Relaxed structures from a DFT study of Pd on Ir's site at the 1/2⟨110⟩ 60° dislocation in Ir (Fm-3m)

They can include metastable forms and reference structures, such as a clean host or a free molecule. Learned potentials proposed many of the starting structures, and made any amorphous part.

The defect in the dipole's cell (Ir629Pd), relaxed in PBEsol with the first 426 atoms held:
630
Lattice="41.2196 0 -0.6772 1.2199 26.5685 0.7014 0 0 8.1259" pbc="T T T"
Ir 24.336 1.26 -0.314
Ir 26.027 3.374 -0.24
Ir 32.51 5.323 -0.163
Ir 27.737 5.492 -0.171
Ir 22.82 5.698 -0.175
Ir 40.429 3.069 -0.131
Ir 37.247 5.254 -0.142
Ir 34.148 7.5 -0.118
Ir 38.822 7.468 -0.115
Ir 29.502 7.641 -0.119
Ir 24.94 7.872 -0.109
Ir 20.484 8.04 -0.073
Ir 35.735 9.694 -0.085
Ir 40.367 9.702 -0.11
Ir 31.114 9.81 -0.072
Ir 26.536 10.019 -0.053
Ir 16.011 7.983 0.024
Ir 21.998 10.23 -0.01
Ir 28.119 12.183 -0.007
Ir 23.564 12.403 0.025
Ir 17.475 10.246 0.074
Ir 19.005 12.484 0.07
Ir 25.146 14.57 0.064
Ir 15.953 14.682 0.139
Ir 20.551 14.695 0.09
Ir 22.118 16.889 0.12
Ir 12.946 10.178 0.213
Ir 14.444 12.432 0.158
Ir 11.351 14.57 0.23
Ir 23.715 19.074 0.159
Ir 11.497 7.925 0.259
Ir 9.859 12.287 0.304
Ir 23.893 25.694 0.313
Ir 8.376 9.992 0.387
Ir 5.27 12.09 0.448
Ir 6.76 14.384 0.36
Ir 2.274 7.549 0.544
Ir 6.922 7.704 0.468
Ir 3.773 9.811 0.503
Ir 2.463 0.949 0.604
Ir 3.997 3.19 0.607
Ir 0.762 5.301 0.563
Ir 5.506 5.436 0.586
Ir 0.671 11.952 0.553
Ir 7.292 1.122 0.678
Ir 8.803 3.365 0.669
Ir 10.305 5.602 0.677
Ir 12.145 1.304 0.775
Ir 17.028 1.386 0.948
Ir 13.699 3.519 0.879
Ir 21.9 1.357 1.022
Ir 18.641 3.585 1.041
Ir 23.597 3.489 1.104
Ir 15.245 5.711 1.092
Ir 34.88 5.274 1.2
Ir 39.614 5.263 1.228
Ir 30.131 5.398 1.186
Ir 25.317 5.599 1.183
Ir 20.22 5.746 1.175
Ir 36.484 7.469 1.239
Ir 41.159 7.496 1.235
Ir 31.819 7.558 1.235
Ir 27.206 7.746 1.238
Ir 18.258 8.008 1.315
Ir 22.705 7.995 1.259
Ir 33.421 9.737 1.276
Ir 38.051 9.682 1.26
Ir 28.818 9.905 1.289
Ir 24.265 10.141 1.319
Ir 19.733 10.259 1.379
Ir 25.842 12.299 1.363
Ir 21.284 12.469 1.398
Ir 22.851 14.649 1.43
Ir 5.482 23.209 1.39
Ir 6.988 25.452 1.382
Ir 13.752 7.978 1.495
Ir 15.216 10.219 1.49
Ir 16.726 12.467 1.462
Ir 13.652 14.636 1.533
Ir 18.251 14.704 1.465
Ir 24.428 16.827 1.468
Ir 15.171 16.891 1.512
Ir 19.802 16.921 1.481
Ir 12.038 19.034 1.535
Ir 16.707 19.131 1.51
Ir 21.382 19.122 1.511
Ir 8.789 21.141 1.481
Ir 13.537 21.285 1.504
Ir 18.272 21.353 1.531
Ir 10.291 23.387 1.456
Ir 15.081 23.522 1.514
Ir 11.82 25.629 1.454
Ir 12.154 12.372 1.579
Ir 9.054 14.484 1.645
Ir 10.546 16.768 1.584
Ir 7.398 18.868 1.626
Ir 23.007 21.306 1.554
Ir 24.653 23.467 1.613
Ir 19.867 23.557 1.579
Ir 16.652 25.742 1.564
Ir 21.483 25.749 1.647
Ir 9.222 7.81 1.74
Ir 10.664 10.097 1.656
Ir 7.565 12.187 1.735
Ir 5.95 16.577 1.71
Ir 6.079 9.893 1.807
Ir 4.466 14.286 1.794
Ir 1.602 3.119 1.934
Ir 3.131 5.362 1.928
Ir 4.603 7.618 1.871
Ir 1.461 9.747 1.895
Ir 2.972 12.011 1.86
Ir 4.875 1.031 1.997
Ir 6.399 3.274 1.99
Ir 7.892 5.521 1.958
Ir 9.719 1.218 2.072
Ir 11.224 3.461 2.081
Ir 14.583 1.353 2.225
Ir 19.468 1.397 2.347
Ir 16.165 3.555 2.34
Ir 12.782 5.647 2.277
Ir 24.336 1.26 2.395
Ir 21.138 3.581 2.435
Ir 26.027 3.374 2.469
Ir 32.51 5.323 2.546
Ir 27.737 5.492 2.538
Ir 17.706 5.741 2.507
Ir 22.82 5.698 2.534
Ir 40.429 3.069 2.577
Ir 37.247 5.254 2.567
Ir 34.148 7.5 2.59
Ir 38.822 7.468 2.594
Ir 29.502 7.641 2.589
Ir 24.94 7.872 2.6
Ir 20.484 8.04 2.636
Ir 35.735 9.694 2.624
Ir 40.367 9.702 2.598
Ir 31.114 9.81 2.636
Ir 16.011 7.983 2.732
Ir 26.536 10.019 2.656
Ir 21.998 10.23 2.698
Ir 28.119 12.183 2.702
Ir 23.564 12.403 2.733
Ir 4.559 25.355 2.693
Ir 17.475 10.246 2.783
Ir 19.005 12.484 2.778
Ir 25.146 14.57 2.772
Ir 15.953 14.682 2.848
Ir 20.551 14.695 2.799
Ir 17.486 16.921 2.847
Ir 22.118 16.889 2.828
Ir 6.395 21.055 2.807
Ir 11.166 21.22 2.848
Ir 7.888 23.301 2.78
Ir 12.688 23.464 2.837
Ir 9.407 25.544 2.772
Ir 12.946 10.178 2.922
Ir 14.444 12.432 2.867
Ir 11.351 14.57 2.938
Ir 12.857 16.839 2.896
Ir 9.711 18.96 2.923
Ir 14.371 19.093 2.871
Ir 19.045 19.142 2.863
Ir 23.715 19.074 2.867
Ir 15.905 21.333 2.87
Ir 20.639 21.343 2.898
Ir 17.475 23.554 2.904
Ir 14.233 25.7 2.857
Ir 11.497 7.925 2.968
Ir 9.859 12.287 3.013
Ir 8.244 16.68 2.993
Ir 22.258 23.529 2.953
Ir 23.893 25.694 3.022
Ir 19.07 25.762 2.969
Ir 8.376 9.992 3.096
Ir 6.76 14.384 3.069
Ir 5.106 18.754 3.079
Ir 6.922 7.704 3.177
Ir 3.773 9.811 3.212
Ir 5.27 12.09 3.156
Ir 2.463 0.949 3.312
Ir 3.997 3.19 3.316
Ir 0.762 5.301 3.272
Ir 5.506 5.436 3.295
Ir 2.274 7.549 3.253
Ir 0.671 11.952 3.262
Ir 7.292 1.122 3.386
Ir 8.803 3.365 3.377
Ir 10.305 5.602 3.386
Ir 12.145 1.304 3.484
Ir 13.699 3.519 3.587
Ir 17.028 1.386 3.657
Ir 21.9 1.357 3.731
Ir 18.641 3.585 3.749
Ir 23.597 3.489 3.813
Ir 15.245 5.711 3.801
Ir 34.88 5.274 3.908
Ir 39.614 5.263 3.937
Ir 30.131 5.398 3.894
Ir 25.317 5.599 3.892
Ir 20.22 5.746 3.883
Ir 36.484 7.469 3.947
Ir 41.159 7.496 3.944
Ir 31.819 7.558 3.943
Ir 27.206 7.746 3.947
Ir 18.258 8.008 4.023
Ir 22.705 7.995 3.968
Ir 33.421 9.737 3.985
Ir 38.051 9.682 3.968
Ir 28.818 9.905 3.998
Ir 24.265 10.141 4.028
Ir 19.733 10.259 4.088
Ir 25.842 12.299 4.071
Ir 21.284 12.469 4.106
Ir 22.851 14.649 4.139
Ir 5.482 23.209 4.098
Ir 6.988 25.452 4.091
Ir 13.752 7.978 4.203
Ir 15.216 10.219 4.199
Ir 16.726 12.467 4.17
Ir 13.652 14.636 4.241
Ir 18.251 14.704 4.174
Ir 24.428 16.827 4.177
Ir 15.171 16.891 4.221
Ir 19.802 16.921 4.19
Ir 12.038 19.034 4.244
Ir 16.707 19.132 4.218
Ir 21.382 19.122 4.219
Ir 8.789 21.141 4.19
Ir 13.537 21.285 4.213
Ir 18.272 21.353 4.239
Ir 10.291 23.387 4.164
Ir 15.081 23.522 4.222
Ir 11.82 25.629 4.163
Ir 12.154 12.372 4.288
Ir 10.546 16.768 4.292
Ir 7.398 18.868 4.335
Ir 23.007 21.306 4.263
Ir 24.653 23.467 4.322
Ir 19.867 23.557 4.287
Ir 16.652 25.742 4.273
Ir 9.222 7.81 4.449
Ir 10.664 10.097 4.365
Ir 7.565 12.187 4.444
Ir 9.054 14.484 4.353
Ir 5.95 16.577 4.419
Ir 21.483 25.749 4.355
Ir 6.079 9.893 4.516
Ir 4.466 14.286 4.503
Ir 1.602 3.119 4.642
Ir 3.131 5.362 4.637
Ir 4.603 7.618 4.579
Ir 1.461 9.747 4.604
Ir 2.972 12.011 4.569
Ir 4.875 1.031 4.705
Ir 6.399 3.274 4.699
Ir 7.892 5.521 4.667
Ir 9.719 1.218 4.78
Ir 11.224 3.461 4.79
Ir 14.583 1.353 4.933
Ir 16.165 3.555 5.048
Ir 12.782 5.647 4.985
Ir 24.336 1.26 5.103
Ir 19.468 1.397 5.056
Ir 21.138 3.581 5.144
Ir 26.027 3.374 5.178
Ir 27.737 5.492 5.246
Ir 17.706 5.741 5.216
Ir 22.82 5.698 5.243
Ir 40.429 3.069 5.286
Ir 32.51 5.323 5.254
Ir 37.247 5.254 5.275
Ir 34.148 7.5 5.299
Ir 38.822 7.468 5.302
Ir 29.502 7.641 5.298
Ir 24.94 7.872 5.308
Ir 20.484 8.04 5.344
Ir 35.735 9.694 5.333
Ir 40.367 9.702 5.307
Ir 31.114 9.81 5.345
Ir 16.011 7.983 5.441
Ir 26.536 10.019 5.365
Ir 21.998 10.23 5.407
Ir 28.119 12.183 5.411
Ir 23.564 12.403 5.442
Ir 4.559 25.355 5.402
Ir 17.475 10.246 5.492
Ir 19.005 12.484 5.487
Ir 25.146 14.57 5.481
Ir 20.551 14.695 5.508
Ir 22.118 16.889 5.537
Ir 6.395 21.055 5.516
Ir 7.888 23.301 5.489
Ir 12.688 23.464 5.546
Ir 9.407 25.544 5.481
Ir 12.946 10.178 5.63
Ir 14.444 12.432 5.576
Ir 11.351 14.57 5.647
Ir 15.953 14.682 5.556
Ir 12.857 16.839 5.605
Ir 17.486 16.921 5.556
Ir 9.711 18.96 5.631
Ir 14.371 19.093 5.58
Ir 19.045 19.142 5.572
Ir 23.715 19.074 5.576
Ir 11.166 21.22 5.557
Ir 15.905 21.333 5.579
Ir 20.639 21.343 5.607
Ir 17.475 23.554 5.613
Ir 14.233 25.7 5.565
Ir 11.497 7.925 5.676
Ir 9.859 12.287 5.722
Ir 8.244 16.68 5.702
Ir 22.258 23.529 5.662
Ir 23.893 25.694 5.73
Ir 19.07 25.762 5.678
Ir 8.376 9.992 5.804
Ir 6.76 14.384 5.778
Ir 5.106 18.754 5.788
Ir 6.922 7.704 5.885
Ir 3.773 9.811 5.921
Ir 5.27 12.09 5.865
Ir 2.463 0.949 6.021
Ir 3.997 3.19 6.024
Ir 0.762 5.301 5.981
Ir 5.506 5.436 6.003
Ir 2.274 7.549 5.961
Ir 0.671 11.952 5.971
Ir 7.292 1.122 6.095
Ir 8.803 3.365 6.086
Ir 10.305 5.602 6.094
Ir 12.145 1.304 6.192
Ir 13.699 3.519 6.296
Ir 17.028 1.386 6.366
Ir 21.9 1.357 6.439
Ir 23.597 3.489 6.521
Ir 18.641 3.585 6.458
Ir 15.245 5.711 6.509
Ir 34.88 5.274 6.617
Ir 39.614 5.263 6.645
Ir 30.131 5.398 6.603
Ir 25.317 5.599 6.6
Ir 20.22 5.746 6.592
Ir 36.484 7.469 6.656
Ir 41.159 7.496 6.652
Ir 31.819 7.558 6.652
Ir 27.206 7.746 6.655
Ir 18.258 8.008 6.732
Ir 22.705 7.995 6.677
Ir 33.421 9.737 6.694
Ir 38.051 9.682 6.677
Ir 28.818 9.905 6.707
Ir 24.265 10.141 6.737
Ir 19.733 10.259 6.796
Ir 25.842 12.299 6.78
Ir 21.284 12.469 6.815
Ir 22.851 14.649 6.848
Ir 5.482 23.209 6.807
Ir 6.988 25.452 6.799
Ir 13.752 7.978 6.912
Ir 15.216 10.219 6.908
Ir 16.726 12.467 6.879
Ir 18.251 14.704 6.882
Ir 24.428 16.827 6.886
Ir 15.171 16.891 6.929
Ir 19.802 16.921 6.899
Ir 16.707 19.132 6.927
Ir 21.382 19.122 6.928
Ir 8.789 21.141 6.899
Ir 13.537 21.285 6.922
Ir 18.272 21.353 6.948
Ir 10.291 23.387 6.873
Ir 15.081 23.522 6.931
Ir 11.82 25.629 6.871
Ir 12.154 12.372 6.997
Ir 13.652 14.636 6.95
Ir 10.546 16.768 7.001
Ir 7.398 18.868 7.043
Ir 12.038 19.034 6.952
Ir 23.007 21.306 6.971
Ir 24.653 23.467 7.03
Ir 19.867 23.557 6.996
Ir 16.652 25.742 6.982
Ir 10.664 10.097 7.074
Ir 9.054 14.484 7.062
Ir 5.95 16.577 7.128
Ir 21.483 25.749 7.064
Ir 9.222 7.81 7.158
Ir 6.079 9.893 7.224
Ir 7.565 12.187 7.153
Ir 4.466 14.286 7.211
Ir 3.131 5.362 7.346
Ir 4.603 7.618 7.288
Ir 1.461 9.747 7.313
Ir 2.972 12.011 7.277
Ir 4.875 1.031 7.414
Ir 1.602 3.119 7.351
Ir 6.399 3.274 7.407
Ir 7.892 5.521 7.376
Ir 9.719 1.218 7.489
Ir 11.224 3.461 7.498
Ir 14.583 1.353 7.642
Ir 12.782 5.647 7.694
Ir 19.468 1.397 7.765
Ir 16.165 3.555 7.757
Ir 21.138 3.581 7.852
Ir 17.706 5.741 7.925
Ir 4.559 25.355 8.11
Ir 6.395 21.055 8.225
Ir 7.888 23.301 8.198
Ir 9.407 25.544 8.19
Ir 12.857 16.839 8.313
Ir 17.486 16.921 8.265
Ir 9.711 18.96 8.34
Ir 14.371 19.093 8.289
Ir 19.045 19.142 8.28
Ir 11.166 21.22 8.266
Ir 15.905 21.333 8.287
Ir 20.639 21.343 8.316
Ir 12.688 23.464 8.254
Ir 17.475 23.554 8.321
Ir 14.233 25.7 8.274
Ir 8.244 16.68 8.411
Ir 22.258 23.529 8.371
Ir 19.07 25.762 8.387
Ir 5.106 18.754 8.497
Ir 34.019 0.87 -0.26
Ir 29.19 1.041 -0.292
Ir 38.842 0.85 -0.191
Ir 35.643 3.056 -0.192
Ir 30.855 3.169 -0.223
Ir 37.292 11.901 -0.064
Ir 38.824 14.132 -0.054
Ir 40.34 16.376 -0.075
Ir 41.806 18.626 -0.059
Ir 32.692 11.984 -0.032
Ir 34.266 14.156 0.002
Ir 29.71 14.353 0.036
Ir 35.823 16.355 0.029
Ir 31.289 16.514 0.081
Ir 26.728 16.741 0.107
Ir 37.307 18.598 0.093
Ir 32.878 18.663 0.139
Ir 28.342 18.903 0.156
Pd 35.179 20.862 0.215
Ir 30.159 21.053 0.211
Ir 25.382 21.24 0.206
Ir 40.251 20.882 0.275
Ir 36.875 23.027 0.349
Ir 31.907 23.159 0.284
Ir 27.054 23.38 0.269
Ir 28.73 25.5 0.338
Ir 3.664 16.476 0.445
Ir 38.467 25.213 0.43
Ir 33.594 25.278 0.365
Ir 2.172 14.21 0.516
Ir 41.786 23.075 0.468
Ir 36.43 0.844 1.122
Ir 31.609 0.942 1.076
Ir 26.765 1.151 1.052
Ir 33.252 3.095 1.145
Ir 28.447 3.266 1.122
Ir 38.034 3.047 1.187
Ir 34.992 11.924 1.308
Ir 39.59 11.914 1.265
Ir 30.4 12.073 1.334
Ir 36.546 14.12 1.334
Ir 41.104 14.159 1.254
Ir 38.083 16.354 1.336
Ir 3.971 20.986 1.342
Ir 2.134 25.28 1.273
Ir 31.986 14.239 1.374
Ir 27.431 14.466 1.405
Ir 33.554 16.399 1.413
Ir 39.55 18.615 1.393
Ir 29.015 16.633 1.451
Ir 35.094 18.546 1.474
Ir 30.624 18.789 1.504
Ir 26.037 19 1.513
Ir 32.568 20.932 1.572
Ir 37.818 20.859 1.597
Ir 27.763 21.152 1.565
Ir 29.465 23.277 1.631
Ir 39.329 23.047 1.748
Ir 34.324 23.059 1.672
Ir 36.024 25.211 1.746
Ir 31.157 25.388 1.705
Ir 26.308 25.605 1.682
Ir 40.915 25.246 1.848
Ir 0.05 0.889 1.905
Ir 1.386 16.409 1.886
Ir 2.839 18.653 1.851
Ir 34.02 0.87 2.449
Ir 29.189 1.042 2.416
Ir 1.486 20.936 2.426
Ir 38.849 0.855 2.52
Ir 35.642 3.055 2.516
Ir 30.854 3.17 2.485
Ir 37.293 11.9 2.645
Ir 40.34 16.378 2.634
Ir 41.806 18.625 2.649
Ir 32.692 11.983 2.676
Ir 38.824 14.132 2.655
Ir 34.266 14.155 2.71
Ir 29.71 14.352 2.744
Ir 35.823 16.349 2.735
Ir 3.047 23.116 2.667
Ir 31.289 16.513 2.789
Ir 26.728 16.74 2.816
Ir 37.308 18.594 2.798
Ir 32.87 18.654 2.844
Ir 28.342 18.902 2.864
Ir 35.226 20.874 2.942
Ir 30.163 21.051 2.922
Ir 25.377 21.24 2.915
Ir 40.251 20.884 2.984
Ir 36.829 23.007 3.041
Ir 31.892 23.16 2.995
Ir 27.052 23.38 2.978
Ir 28.73 25.5 3.047
Ir 38.465 25.212 3.14
Ir 33.593 25.276 3.075
Ir 2.172 14.21 3.224
Ir 3.664 16.477 3.154
Ir 41.784 23.079 3.175
Ir 36.431 0.844 3.83
Ir 31.612 0.935 3.784
Ir 26.764 1.152 3.761
Ir 28.448 3.265 3.831
Ir 38.034 3.048 3.896
Ir 33.251 3.096 3.853
Ir 34.992 11.925 4.017
Ir 39.59 11.914 3.974
Ir 30.401 12.073 4.043
Ir 36.545 14.128 4.043
Ir 41.104 14.158 3.962
Ir 38.083 16.356 4.045
Ir 2.132 25.279 3.981
Ir 31.986 14.24 4.083
Ir 27.431 14.467 4.114
Ir 33.556 16.4 4.121
Ir 39.551 18.617 4.103
Ir 3.973 20.985 4.053
Ir 29.015 16.633 4.159
Ir 35.091 18.563 4.177
Ir 30.622 18.786 4.213
Ir 26.038 19.001 4.222
Ir 32.637 20.941 4.274
Ir 37.777 20.863 4.297
Ir 27.77 21.152 4.272
Ir 29.466 23.278 4.339
Ir 34.344 23.043 4.373
Ir 31.153 25.391 4.412
Ir 26.308 25.605 4.391
Ir 39.324 23.041 4.454
Ir 36.033 25.213 4.457
Ir 0.05 0.888 4.614
Ir 1.386 16.409 4.594
Ir 2.839 18.654 4.56
Ir 40.909 25.243 4.557
Ir 29.189 1.042 5.126
Ir 1.468 20.936 5.13
Ir 34.021 0.871 5.158
Ir 38.848 0.854 5.227
Ir 35.642 3.055 5.225
Ir 30.854 3.17 5.194
Ir 40.34 16.376 5.341
Ir 37.293 11.9 5.353
Ir 32.692 11.983 5.385
Ir 38.824 14.132 5.363
Ir 34.265 14.155 5.42
Ir 35.823 16.349 5.446
Ir 41.807 18.622 5.358
Ir 3.048 23.114 5.374
Ir 29.71 14.352 5.454
Ir 31.289 16.512 5.498
Ir 26.728 16.74 5.525
Ir 37.307 18.593 5.511
Ir 32.868 18.653 5.556
Ir 28.342 18.901 5.574
Ir 35.225 20.857 5.612
Ir 30.162 21.052 5.624
Ir 25.378 21.24 5.623
Ir 40.252 20.883 5.696
Ir 31.895 23.162 5.7
Ir 27.052 23.38 5.686
Ir 36.821 23 5.774
Ir 38.462 25.211 5.846
Ir 33.594 25.277 5.784
Ir 28.73 25.5 5.755
Ir 2.172 14.211 5.933
Ir 3.664 16.476 5.862
Ir 41.788 23.077 5.887
Ir 36.429 0.844 6.539
Ir 31.608 0.943 6.492
Ir 26.765 1.151 6.47
Ir 28.447 3.266 6.539
Ir 38.034 3.048 6.605
Ir 33.252 3.096 6.561
Ir 34.992 11.924 6.725
Ir 39.59 11.914 6.682
Ir 41.104 14.159 6.671
Ir 2.133 25.28 6.69
Ir 30.4 12.073 6.751
Ir 36.546 14.12 6.751
Ir 31.985 14.238 6.792
Ir 27.431 14.466 6.823
Ir 33.554 16.398 6.829
Ir 38.082 16.354 6.754
Ir 39.551 18.612 6.809
Ir 3.977 20.985 6.762
Ir 29.015 16.633 6.868
Ir 35.09 18.545 6.876
Ir 30.624 18.79 6.923
Ir 26.037 19 6.93
Ir 32.558 20.928 6.974
Ir 37.817 20.853 6.994
Ir 27.763 21.152 6.98
Ir 29.465 23.278 7.048
Ir 34.324 23.059 7.071
Ir 31.156 25.387 7.12
Ir 26.308 25.605 7.099
Ir 39.327 23.044 7.161
Ir 36.023 25.207 7.166
Ir 0.049 0.888 7.323
Ir 1.386 16.409 7.303
Ir 2.839 18.653 7.268
Ir 40.914 25.244 7.265
Ir 1.487 20.935 7.841
Ir 3.047 23.116 8.082
